Relaxed crystal structures

TiRu4Al3 (I4/mmm), relaxed in r2SCAN:
{"group": "I4/mmm", "cell": {"a": 4.256, "c": 11.974}, "sites": [["Ti", "2a", 0, 0, 0], ["Ru", "8g", 0, 0.5, 0.1275], ["Al", "2b", 0, 0, 0.5], ["Al", "4e", 0, 0, 0.2505]]}

MoRu4Al3 (I4/mmm), relaxed in r2SCAN:
{"group": "I4/mmm", "cell": {"a": 4.257, "c": 12.044}, "sites": [["Mo", "2a", 0, 0, 0], ["Ru", "8g", 0, 0.5, 0.1258], ["Al", "2b", 0, 0, 0.5], ["Al", "4e", 0, 0, 0.252]]}
